Relaxed structures from a DFT study of B on In's site at the inversion domain boundary of the type IDB* on (10-10) in InN (P63mc)

They can include metastable forms and reference structures, such as a clean host or a free molecule. Learned potentials proposed many of the starting structures, and made any amorphous part.

A guest at one site (BIn143N144), relaxed in r2SCAN:
288
Lattice="10.6427 0 0 0 11.4441 0 0 0 36.9844" pbc="T T T"
In 3.538 0.003 1.008
In 7.11 0.003 1.008
N 0.002 3.576 0.995
In 0.002 5.743 0.997
In 3.535 5.721 1.023
In 7.113 5.721 1.023
N 0.002 9.26 0.994
N 3.538 9.272 1.002
N 7.109 9.272 1.002
In 0.003 11.433 0.985
N 3.499 3.544 1.087
N 7.148 3.544 1.087
N 1.761 0.705 2.008
N 5.324 0.688 2.007
N 8.887 0.705 2.008
In 5.324 2.857 2.041
N 5.324 6.412 2.014
In 1.77 8.589 2.044
In 5.324 8.582 2.007
In 8.878 8.589 2.044
In 1.691 2.864 2.12
In 8.956 2.864 2.12
N 1.766 6.4 2.066
N 8.882 6.4 2.065
In 5.324 0.004 4.054
In 1.715 0.135 4.084
In 8.932 0.135 4.084
N 5.323 3.541 4.094
In 1.701 5.616 4.097
In 8.946 5.616 4.096
In 5.324 5.719 4.062
N 5.323 9.267 4.058
N 1.755 9.385 4.062
N 8.892 9.385 4.062
N 1.395 3.403 4.273
N 9.252 3.403 4.273
N 3.509 6.388 5.038
N 7.138 6.388 5.038
In 0.002 8.611 5.047
In 3.519 8.578 5.033
In 7.128 8.578 5.033
N 3.549 0.708 5.057
N 7.099 0.708 5.057
N 0.002 1.17 5.053
B 0.002 2.841 5.063
In 3.457 2.866 5.064
In 7.19 2.866 5.064
N 0.002 6.48 5.062
N 0.001 3.41 6.637
In 0.001 0.121 7.021
In 0.002 5.619 7.024
N 3.548 3.581 7.09
N 7.098 3.581 7.089
In 3.541 5.74 7.112
In 7.105 5.74 7.112
N 3.54 9.267 7.087
N 7.105 9.267 7.087
N 0.001 9.386 7.064
In 3.552 11.432 7.099
In 7.093 11.432 7.099
In 1.721 2.87 7.94
In 8.925 2.871 7.94
N 1.777 0.683 8.06
N 5.323 0.672 8.085
N 8.868 0.684 8.06
In 5.323 2.881 8.063
N 1.728 6.382 8.064
N 5.323 6.409 8.089
N 8.918 6.382 8.064
In 1.742 8.615 8.061
In 5.323 8.612 8.082
In 8.903 8.615 8.061
N 1.748 2.913 10.134
N 8.895 2.913 10.134
In 1.767 0.701 10.213
In 5.321 0.671 10.245
In 8.876 0.701 10.213
N 5.321 2.877 10.223
In 1.762 6.388 10.228
In 8.88 6.388 10.228
N 1.768 8.594 10.221
N 5.321 8.607 10.243
N 8.875 8.593 10.221
In 5.321 6.399 10.252
N 0 0.011 11.226
N 3.532 0.007 11.228
N 7.111 0.007 11.228
In 0 3.558 11.199
In 3.528 3.554 11.177
In 7.115 3.554 11.177
N 0 5.721 11.249
N 3.539 5.72 11.233
N 7.104 5.72 11.233
In 0 9.285 11.217
In 3.537 9.281 11.217
In 7.106 9.281 11.217
N 3.537 2.875 13.247
N 7.105 2.875 13.247
In -0.001 0.7 13.282
In 3.542 0.705 13.282
In 7.099 0.705 13.282
N -0.001 2.87 13.259
In -0.001 6.429 13.292
In 3.543 6.423 13.285
In 7.099 6.423 13.285
N -0.001 8.599 13.278
N 3.544 8.593 13.277
N 7.098 8.593 13.277
N 1.772 0.009 14.308
N 5.321 0.011 14.298
N 8.869 0.009 14.308
In 1.772 3.558 14.294
In 5.321 3.555 14.274
In 8.87 3.558 14.294
N 1.772 5.731 14.312
N 5.321 5.729 14.301
N 8.869 5.731 14.312
In 1.773 9.28 14.307
In 5.321 9.28 14.299
In 8.868 9.28 14.307
N 1.772 2.87 16.349
N 5.32 2.871 16.335
N 8.868 2.87 16.349
In 1.772 0.697 16.36
In 5.32 0.698 16.353
In 8.868 0.697 16.36
In 1.773 6.418 16.364
In 5.32 6.417 16.355
In 8.868 6.418 16.363
N 1.773 8.591 16.36
N 5.32 8.591 16.353
N 8.868 8.591 16.36
N -0.001 0.008 17.39
N 3.548 0.008 17.386
N 7.093 0.008 17.386
In -0.001 3.556 17.383
In 3.549 3.556 17.378
In 7.092 3.556 17.378
N -0.001 5.729 17.391
N 3.549 5.728 17.388
N 7.092 5.728 17.388
In -0.001 9.279 17.39
In 3.548 9.278 17.386
In 7.093 9.278 17.386
In -0.001 0.694 19.442
In 3.547 0.694 19.439
In 7.094 0.694 19.439
N -0.001 2.867 19.436
N 3.548 2.867 19.432
N 7.093 2.867 19.432
In -0.001 6.415 19.444
In 3.547 6.415 19.441
In 7.093 6.415 19.441
N -0.001 8.588 19.441
N 3.547 8.588 19.439
N 7.094 8.588 19.439
N 1.774 0.006 20.471
N 5.32 0.005 20.47
N 8.867 0.006 20.471
In 1.774 3.554 20.466
In 5.32 3.554 20.466
In 8.867 3.554 20.466
N 1.774 5.727 20.472
N 5.32 5.727 20.472
N 8.867 5.727 20.472
In 1.774 9.277 20.469
In 5.32 9.277 20.469
In 8.867 9.277 20.469
In 1.773 0.691 22.525
In 5.321 0.691 22.525
In 8.868 0.691 22.525
N 1.773 2.864 22.52
N 5.321 2.864 22.52
N 8.868 2.864 22.52
In 1.773 6.412 22.527
In 5.321 6.412 22.527
In 8.868 6.412 22.527
N 1.773 8.586 22.522
N 5.321 8.586 22.522
N 8.868 8.586 22.522
In 0 3.556 23.546
In 3.547 3.556 23.546
In 7.095 3.556 23.546
In 0 9.278 23.546
In 3.547 9.278 23.546
In 7.095 9.278 23.546
N -0.001 0.004 23.554
N 3.547 0.004 23.553
N 7.094 0.004 23.553
N -0.001 5.726 23.556
N 3.547 5.726 23.555
N 7.095 5.726 23.555
In 0 0.687 25.615
In 3.548 0.687 25.615
In 7.095 0.687 25.615
N 0 2.855 25.601
N 3.548 2.855 25.6
N 7.095 2.855 25.6
In 0 6.408 25.618
In 3.547 6.408 25.617
In 7.095 6.408 25.617
N 0 8.576 25.599
N 3.548 8.575 25.599
N 7.095 8.575 25.599
N 1.774 0.014 26.613
N 5.321 0.014 26.612
N 8.869 0.014 26.613
In 1.775 3.526 26.611
In 5.322 3.526 26.61
In 8.868 3.526 26.611
N 1.774 5.735 26.617
N 5.321 5.735 26.615
N 8.869 5.735 26.617
In 1.774 9.25 26.606
In 5.322 9.249 26.605
In 8.869 9.25 26.606
In 1.777 0.031 28.778
In 5.323 0.031 28.777
In 8.869 0.031 28.778
N 1.778 3.543 28.778
N 5.323 3.544 28.775
N 8.868 3.543 28.778
In 1.777 5.752 28.781
In 5.323 5.752 28.78
In 8.869 5.752 28.781
N 1.777 9.266 28.771
N 5.323 9.266 28.769
N 8.869 9.266 28.771
N 0.002 0.704 29.783
N 3.551 0.704 29.786
N 7.095 0.704 29.786
In 0.002 2.871 29.775
In 3.553 2.871 29.781
In 7.094 2.871 29.781
N 0.002 6.425 29.786
N 3.551 6.425 29.79
N 7.095 6.425 29.79
In 0.002 8.593 29.766
In 3.551 8.593 29.769
In 7.095 8.593 29.769
In 0.002 0.002 31.835
In 3.554 0.003 31.84
In 7.093 0.003 31.84
N 0.002 3.553 31.838
N 3.558 3.553 31.845
N 7.089 3.553 31.845
In 0.002 5.722 31.839
In 3.553 5.722 31.844
In 7.094 5.722 31.844
N 0.002 9.276 31.826
N 3.553 9.276 31.829
N 7.094 9.276 31.83
N 1.777 0.695 32.855
N 5.324 0.696 32.87
N 8.87 0.695 32.855
In 1.779 2.867 32.866
In 5.324 2.869 32.896
In 8.868 2.867 32.866
N 1.777 6.415 32.86
N 5.324 6.412 32.877
N 8.871 6.415 32.86
In 1.777 8.589 32.851
In 5.324 8.588 32.863
In 8.87 8.589 32.851
In 1.78 0.005 34.906
In 5.324 0.008 34.924
In 8.868 0.005 34.906
N 1.78 3.552 34.921
N 8.868 3.552 34.921
In 1.777 5.723 34.911
In 5.324 5.72 34.932
In 8.871 5.723 34.911
N 1.779 9.276 34.903
N 5.324 9.276 34.917
N 8.869 9.276 34.903
N 5.324 3.546 34.968
N 0.003 0.69 35.925
N 3.546 0.696 35.944
N 7.102 0.696 35.944
In 0.002 2.862 35.944
N 0.003 6.418 35.931
In 0.003 8.588 35.925
In 3.546 8.582 35.938
In 7.102 8.582 35.938
In 3.531 2.867 35.991
In 7.117 2.867 35.991
N 3.544 6.408 35.952
N 7.104 6.408 35.952

A guest at one site (BIn143N144), relaxed in r2SCAN:
288
Lattice="10.6427 0 0 0 11.4441 0 0 0 36.9844" pbc="T T T"
In 7.095 0.047 1.001
In 0.036 0.08 0.984
In 3.512 0.08 0.984
N 0.009 3.645 0.973
N 3.539 3.645 0.973
N 7.095 3.59 0.991
In 0.032 5.817 0.997
In 3.516 5.817 0.997
In 7.095 5.759 0.983
N 3.556 9.342 1.003
N 7.095 9.316 0.994
N 10.635 9.342 1.003
N 1.774 0.719 1.986
N 5.308 0.741 2.005
N 8.883 0.741 2.005
In 1.774 2.831 1.957
In 5.301 2.91 1.983
In 8.89 2.91 1.983
N 5.321 6.436 2.019
N 8.87 6.436 2.019
N 1.774 6.615 2.046
In 5.32 8.607 1.998
In 8.871 8.607 1.998
In 1.774 8.833 2.092
N 1.774 3.607 3.986
In 1.774 5.754 4.024
In 5.206 11.437 4.011
In 8.985 11.437 4.011
N 5.264 3.505 4.073
N 8.926 3.504 4.073
In 5.29 5.71 4.055
In 8.901 5.71 4.055
N 5.313 9.286 4.056
N 8.878 9.286 4.056
N 1.774 9.753 4.204
B 1.774 11.264 4.54
N 0.427 0.484 4.938
N 3.121 0.484 4.938
N 7.095 0.651 4.998
In 0.107 2.729 4.99
In 3.441 2.729 4.99
In 7.095 2.827 5.021
N 7.095 6.389 5.044
In 7.095 8.568 5.04
N 0.022 6.49 5.053
N 3.526 6.49 5.053
In 0.031 8.665 5.058
In 3.517 8.665 5.058
N 0.019 3.51 7.029
N 3.529 3.51 7.029
N 7.095 3.536 7.072
In 0.008 5.693 7.074
In 3.54 5.693 7.074
In 7.095 5.699 7.099
N 0.007 9.258 7.132
N 3.541 9.258 7.132
N 7.095 9.253 7.096
In 0.056 11.41 7.093
In 3.492 11.41 7.093
In 7.095 11.418 7.06
N 5.297 0.661 8.018
N 8.894 0.661 8.018
In 5.309 2.871 8.047
In 8.881 2.871 8.047
N 1.774 0.673 8.127
In 1.774 2.875 8.096
N 1.774 6.341 8.103
N 5.311 6.359 8.087
N 8.879 6.359 8.087
In 1.774 8.549 8.112
In 5.323 8.571 8.091
In 8.867 8.571 8.091
In 5.312 0.63 10.205
In 8.879 0.63 10.205
N 5.317 2.835 10.212
N 8.874 2.835 10.212
In 1.774 0.645 10.274
N 1.774 2.854 10.254
In 1.774 6.333 10.266
In 5.32 6.348 10.251
In 8.87 6.348 10.251
N 1.774 8.54 10.267
N 5.323 8.554 10.25
N 8.868 8.554 10.25
In 3.558 3.512 11.239
In 7.095 3.505 11.212
In 10.633 3.512 11.239
N 7.095 5.671 11.248
In 3.549 9.233 11.242
In 7.095 9.241 11.234
In 10.641 9.233 11.242
N 3.557 11.402 11.246
N 7.095 11.411 11.209
N 10.633 11.402 11.246
N 3.554 5.675 11.263
N 10.636 5.675 11.263
In 3.554 0.664 13.3
In 7.095 0.665 13.275
In 10.637 0.664 13.3
N 3.551 2.831 13.295
N 7.095 2.833 13.276
N 10.64 2.831 13.295
In 3.55 6.389 13.31
In 7.095 6.387 13.298
In 10.641 6.389 13.31
N 3.549 8.557 13.301
N 7.095 8.557 13.292
N 10.641 8.557 13.301
In 1.774 3.523 14.315
In 5.327 3.524 14.314
In 8.864 3.524 14.314
N 1.774 5.695 14.324
N 5.325 5.696 14.324
N 8.865 5.696 14.324
In 1.774 9.247 14.321
In 5.325 9.246 14.321
In 8.866 9.246 14.321
N 1.774 11.42 14.314
N 5.33 11.419 14.313
N 8.861 11.419 14.313
In 1.774 0.672 16.368
In 5.325 0.672 16.366
In 8.866 0.672 16.366
N 1.774 2.843 16.368
N 5.324 2.843 16.367
N 8.867 2.843 16.367
In 1.774 6.393 16.375
In 5.323 6.393 16.374
In 8.868 6.393 16.374
N 1.774 8.565 16.373
N 5.323 8.565 16.372
N 8.868 8.565 16.372
In -0.001 3.535 17.394
In 3.549 3.535 17.394
In 7.095 3.535 17.397
N -0.001 5.706 17.399
N 3.549 5.706 17.399
N 7.095 5.707 17.401
In 0 9.258 17.398
In 3.548 9.258 17.398
In 7.095 9.257 17.4
N 3.549 11.43 17.392
N 7.095 11.429 17.397
N 10.641 11.43 17.392
In 0 0.681 19.445
In 3.548 0.681 19.445
In 7.095 0.681 19.448
N 0 2.853 19.445
N 3.548 2.853 19.445
N 7.095 2.853 19.448
In 0 6.403 19.449
In 3.548 6.403 19.449
N 0 8.575 19.448
N 3.548 8.575 19.448
N 7.095 8.575 19.45
In 7.095 6.403 19.451
In 1.774 3.546 20.472
In 5.321 3.546 20.473
In 8.87 3.546 20.473
N 1.774 5.717 20.475
N 5.321 5.717 20.476
N 8.869 5.717 20.476
In 1.774 9.268 20.474
In 5.321 9.268 20.475
In 8.869 9.268 20.475
N 1.774 11.44 20.472
N 5.321 11.44 20.474
N 8.87 11.44 20.474
In 1.774 0.69 22.525
In 5.321 0.69 22.526
In 8.869 0.69 22.526
N 1.774 2.863 22.523
N 5.321 2.862 22.525
N 8.869 2.862 22.525
In 1.774 6.412 22.527
In 5.321 6.412 22.528
In 8.869 6.412 22.528
N 1.774 8.585 22.525
N 5.321 8.585 22.526
N 8.869 8.585 22.526
In 0.001 3.56 23.545
In 3.547 3.56 23.545
In 7.095 3.56 23.545
In 0 9.282 23.546
In 3.547 9.282 23.546
In 7.095 9.282 23.546
N 0.001 0.006 23.55
N 3.547 0.007 23.55
N 7.095 0.007 23.55
N 0 5.728 23.552
N 3.547 5.728 23.552
N 7.095 5.728 23.552
In 0.001 0.699 25.609
In 3.547 0.699 25.609
In 7.095 0.698 25.609
N 0 2.865 25.597
N 3.547 2.865 25.597
N 7.095 2.865 25.597
In 0 6.421 25.611
In 3.547 6.421 25.611
In 7.095 6.421 25.611
N 0 8.587 25.598
N 3.547 8.587 25.598
N 7.095 8.587 25.598
N 1.774 0.027 26.604
N 5.321 0.026 26.602
N 8.869 0.026 26.602
In 1.774 3.542 26.603
In 5.321 3.543 26.602
In 8.869 3.543 26.602
N 1.774 5.75 26.605
N 5.322 5.75 26.605
N 8.869 5.75 26.605
In 1.774 9.264 26.604
In 5.322 9.263 26.603
In 8.869 9.263 26.603
In 1.774 0.056 28.769
In 5.321 0.055 28.766
In 8.87 0.055 28.766
N 1.774 3.57 28.764
N 5.322 3.57 28.763
N 8.869 3.57 28.763
In 1.774 5.777 28.77
In 5.322 5.777 28.769
In 8.869 5.777 28.769
N 1.774 9.292 28.765
N 5.322 9.292 28.765
N 8.869 9.292 28.765
N -0.001 0.733 29.768
N 3.548 0.733 29.768
N 7.095 0.733 29.764
In 0 2.899 29.76
In 3.548 2.899 29.76
In 7.095 2.899 29.76
N 0 6.456 29.771
N 3.548 6.456 29.771
N 7.095 6.455 29.773
In 0 8.622 29.763
In 3.548 8.622 29.763
In 7.095 8.621 29.763
In 3.549 0.041 31.825
In 7.095 0.037 31.819
In 10.641 0.041 31.825
N 3.549 3.594 31.814
N 7.095 3.594 31.814
N 10.641 3.594 31.814
In 0 5.763 31.826
In 3.548 5.763 31.826
In 7.095 5.762 31.829
N 0 9.316 31.819
N 3.548 9.316 31.819
N 7.095 9.312 31.821
N 1.774 0.739 32.835
N 5.326 0.736 32.838
N 8.864 0.736 32.838
In 1.774 2.91 32.839
In 5.323 2.909 32.842
In 8.868 2.909 32.842
N 1.774 6.464 32.841
N 5.321 6.459 32.847
N 8.87 6.459 32.847
In 1.774 8.637 32.848
In 5.32 8.631 32.849
In 8.871 8.631 32.849
In 1.774 0.07 34.896
In 5.325 0.052 34.893
In 8.866 0.052 34.893
N 1.774 3.611 34.884
N 5.326 3.607 34.89
N 8.865 3.607 34.89
In 1.774 5.78 34.894
In 5.318 5.777 34.902
In 8.873 5.777 34.902
N 1.774 9.339 34.897
N 5.318 9.323 34.901
N 8.872 9.323 34.901
N 7.095 0.737 35.933
N 3.56 0.755 35.898
N 10.631 0.755 35.898
In 0.001 2.925 35.916
In 3.547 2.925 35.916
In 7.095 2.909 35.916
N 0.004 6.478 35.923
N 3.543 6.478 35.923
N 7.095 6.465 35.926
In 0.01 8.649 35.933
In 3.538 8.649 35.933
In 7.095 8.637 35.92

A guest at one site (BIn143N144), relaxed in r2SCAN:
288
Lattice="10.6427 0 0 0 11.4441 0 0 0 36.9844" pbc="T T T"
In 7.095 0.002 1.008
N 0.021 3.546 1.002
N 3.527 3.546 1.002
N 7.095 3.578 0.983
In 0.013 5.73 0.988
In 3.535 5.73 0.988
In 7.095 5.75 0.982
N 0.011 9.307 1.001
N 3.538 9.307 1.001
N 7.095 9.277 0.995
In 0.062 0.019 1.143
In 3.486 0.019 1.143
N 5.322 0.721 2.006
N 8.869 0.721 2.006
In 5.324 2.882 1.995
In 8.866 2.882 1.995
N 1.774 6.447 1.982
N 5.316 6.422 2.002
N 8.875 6.422 2.002
In 5.311 8.596 2.012
In 8.88 8.596 2.012
In 1.774 2.869 2.064
In 1.774 8.629 2.063
N 1.774 0.658 2.487
In 5.211 0.025 4.027
In 8.98 0.025 4.027
B 1.774 0.449 4.031
N 1.774 3.676 4.037
In 1.774 5.819 4.042
N 1.774 9.358 4.044
N 5.302 3.539 4.054
N 8.888 3.539 4.054
In 5.313 5.729 4.053
In 8.877 5.729 4.053
N 5.311 9.315 4.054
N 8.88 9.315 4.054
N 0.424 0.656 4.801
N 3.124 0.656 4.801
N 7.095 0.681 5.001
In 0.062 2.86 5.009
In 3.486 2.86 5.009
In 7.095 2.852 5.041
N 7.095 6.436 5.043
In 0.051 8.631 5.021
In 3.497 8.631 5.021
In 7.095 8.614 5.044
N 3.561 6.45 5.059
N 10.63 6.45 5.059
In 0.095 0.021 6.962
In 3.453 0.021 6.962
In 7.095 0.009 7.064
N 0.011 3.559 7.056
N 3.537 3.559 7.056
N 7.095 3.582 7.078
In 0.001 5.735 7.09
In 3.547 5.735 7.09
In 7.095 5.75 7.1
N 0.008 9.314 7.084
N 3.54 9.314 7.084
N 7.095 9.293 7.1
N 5.263 0.689 7.968
N 8.928 0.689 7.968
In 5.313 2.897 8.049
In 8.877 2.897 8.049
N 1.774 0.709 8.071
In 1.774 2.906 8.088
N 1.774 6.402 8.091
N 5.315 6.415 8.086
N 8.875 6.415 8.086
In 1.774 8.615 8.083
In 5.307 8.629 8.077
In 8.883 8.629 8.077
In 5.299 0.64 10.167
In 8.891 0.64 10.167
In 1.774 0.654 10.227
N 5.318 2.846 10.209
N 8.873 2.846 10.209
N 1.774 2.864 10.243
In 5.322 6.387 10.244
In 8.868 6.387 10.244
N 1.774 8.582 10.246
N 5.319 8.592 10.241
N 8.872 8.592 10.241
In 1.774 6.377 10.25
In 3.555 3.533 11.225
In 7.095 3.523 11.203
In 10.635 3.533 11.225
N 3.552 5.7 11.248
N 7.095 5.693 11.239
N 10.639 5.7 11.248
In 0.002 9.26 11.235
In 3.546 9.26 11.235
In 7.095 9.269 11.222
N 3.551 11.426 11.226
N 7.095 11.438 11.174
N 10.64 11.426 11.226
In 7.095 0.682 13.249
In 3.552 0.684 13.281
In 10.639 0.684 13.281
N 3.55 2.852 13.284
N 7.095 2.851 13.268
N 10.64 2.852 13.284
In -0.001 6.404 13.299
In 3.549 6.404 13.299
In 7.095 6.404 13.289
N 0 8.573 13.293
N 3.548 8.573 13.293
N 7.095 8.576 13.28
In 1.774 3.538 14.308
In 5.326 3.538 14.306
In 8.864 3.538 14.306
N 1.774 5.711 14.318
N 5.325 5.711 14.317
N 8.866 5.711 14.317
In 1.774 9.262 14.316
In 5.324 9.262 14.311
In 8.866 9.262 14.311
N 1.774 11.437 14.304
N 5.33 11.436 14.297
N 8.86 11.436 14.297
In 1.774 0.681 16.359
In 5.325 0.68 16.354
In 8.865 0.68 16.354
N 1.774 2.853 16.362
N 5.323 2.853 16.36
N 8.867 2.853 16.36
In 1.774 6.403 16.37
In 5.323 6.403 16.368
In 8.868 6.403 16.368
N 1.774 8.576 16.369
N 5.323 8.576 16.365
N 8.868 8.576 16.365
In -0.001 3.541 17.39
In 3.549 3.541 17.39
In 7.095 3.541 17.392
N -0.001 5.714 17.396
N 3.549 5.714 17.396
N 7.095 5.714 17.398
In -0.001 9.265 17.394
In 3.549 9.265 17.394
In 7.095 9.265 17.395
N 3.55 11.438 17.388
N 7.095 11.437 17.391
N 10.64 11.438 17.388
In -0.001 0.682 19.442
In 3.549 0.682 19.442
In 7.095 0.682 19.444
N 0 2.855 19.443
N 3.548 2.855 19.443
N 7.095 2.855 19.445
In 0 6.404 19.448
In 3.548 6.404 19.448
In 7.095 6.404 19.449
N 0 8.578 19.447
N 3.548 8.578 19.447
N 7.095 8.577 19.448
In 1.774 3.544 20.472
In 5.321 3.544 20.473
In 8.869 3.544 20.473
N 1.774 5.717 20.477
N 5.321 5.717 20.478
N 8.869 5.717 20.478
In 1.774 9.267 20.475
In 5.322 9.267 20.476
In 8.869 9.267 20.476
N 1.774 11.44 20.474
N 5.322 11.44 20.476
N 8.869 11.44 20.476
In 1.774 0.683 22.53
In 5.322 0.684 22.531
In 8.869 0.683 22.531
N 1.774 2.857 22.526
N 5.322 2.857 22.527
N 8.869 2.857 22.527
In 1.774 6.406 22.531
In 5.322 6.406 22.531
In 8.869 6.406 22.531
N 1.774 8.58 22.529
N 5.322 8.579 22.529
N 8.869 8.579 22.529
In 0 3.55 23.549
In 3.548 3.55 23.549
In 7.095 3.551 23.55
N 0 5.72 23.559
N 3.548 5.72 23.559
N 7.095 5.72 23.559
In 0 9.273 23.552
In 3.548 9.273 23.552
In 7.095 9.273 23.552
N 0 11.443 23.561
N 3.548 11.443 23.561
N 7.095 11.443 23.561
In -0.001 0.683 25.623
In 3.549 0.683 25.623
In 7.095 0.683 25.623
N -0.001 2.85 25.603
N 3.548 2.85 25.603
N 7.095 2.85 25.603
In 0 6.407 25.619
In 3.548 6.407 25.619
In 7.095 6.407 25.619
N -0.001 8.574 25.606
N 3.549 8.574 25.606
N 7.095 8.575 25.606
N 1.774 0.013 26.622
N 5.322 0.015 26.627
N 8.868 0.015 26.627
In 1.774 3.524 26.608
In 5.322 3.524 26.61
In 8.868 3.524 26.61
N 1.774 5.732 26.614
N 5.322 5.732 26.616
N 8.869 5.732 26.616
In 1.774 9.249 26.612
In 5.322 9.25 26.615
In 8.869 9.25 26.615
In 1.774 0.028 28.788
In 5.324 0.028 28.795
In 8.866 0.028 28.795
N 1.774 3.542 28.772
N 5.324 3.541 28.775
N 8.867 3.541 28.775
In 1.774 5.751 28.777
In 5.323 5.751 28.779
In 8.868 5.751 28.779
N 1.774 9.265 28.776
N 5.323 9.266 28.778
N 8.868 9.266 28.778
N 0.001 0.702 29.8
N 3.547 0.702 29.8
N 7.095 0.7 29.816
In 0 2.869 29.77
In 3.548 2.869 29.77
In 7.095 2.868 29.777
N 0 6.426 29.782
N 3.548 6.426 29.782
N 7.095 6.427 29.786
In 0 8.593 29.773
In 3.548 8.593 29.773
In 7.095 8.595 29.78
N 0 3.555 31.829
N 3.548 3.555 31.829
N 7.095 3.553 31.838
In 0 5.725 31.834
In 3.548 5.725 31.834
In 7.095 5.725 31.839
N 0.001 9.279 31.831
N 3.547 9.279 31.831
N 7.095 9.282 31.84
In 0.002 0.003 31.856
In 3.546 0.003 31.856
In 7.095 0.006 31.879
N 1.774 0.696 32.89
N 5.31 0.694 32.902
N 8.881 0.694 32.902
In 1.774 2.87 32.856
In 5.318 2.867 32.861
In 8.873 2.867 32.861
N 1.774 6.419 32.852
N 5.32 6.422 32.854
N 8.87 6.422 32.854
In 1.774 8.592 32.857
In 5.319 8.596 32.863
In 8.872 8.596 32.863
In 1.774 0.004 34.946
N 1.774 3.561 34.905
N 5.312 3.555 34.914
N 8.879 3.555 34.914
In 1.774 5.735 34.904
In 5.317 5.731 34.904
In 8.874 5.731 34.904
N 1.774 9.28 34.906
N 5.314 9.287 34.914
N 8.876 9.287 34.914
In 5.295 0.012 34.966
In 8.896 0.012 34.966
N 7.095 0.701 35.948
In 0.011 2.862 35.94
In 3.537 2.862 35.94
In 7.095 2.871 35.925
N 0 6.427 35.926
N 3.548 6.427 35.926
N 7.095 6.425 35.915
In 0.006 8.603 35.947
In 3.542 8.603 35.947
In 7.095 8.597 35.926
N 0.036 0.689 36.042
N 3.512 0.689 36.042
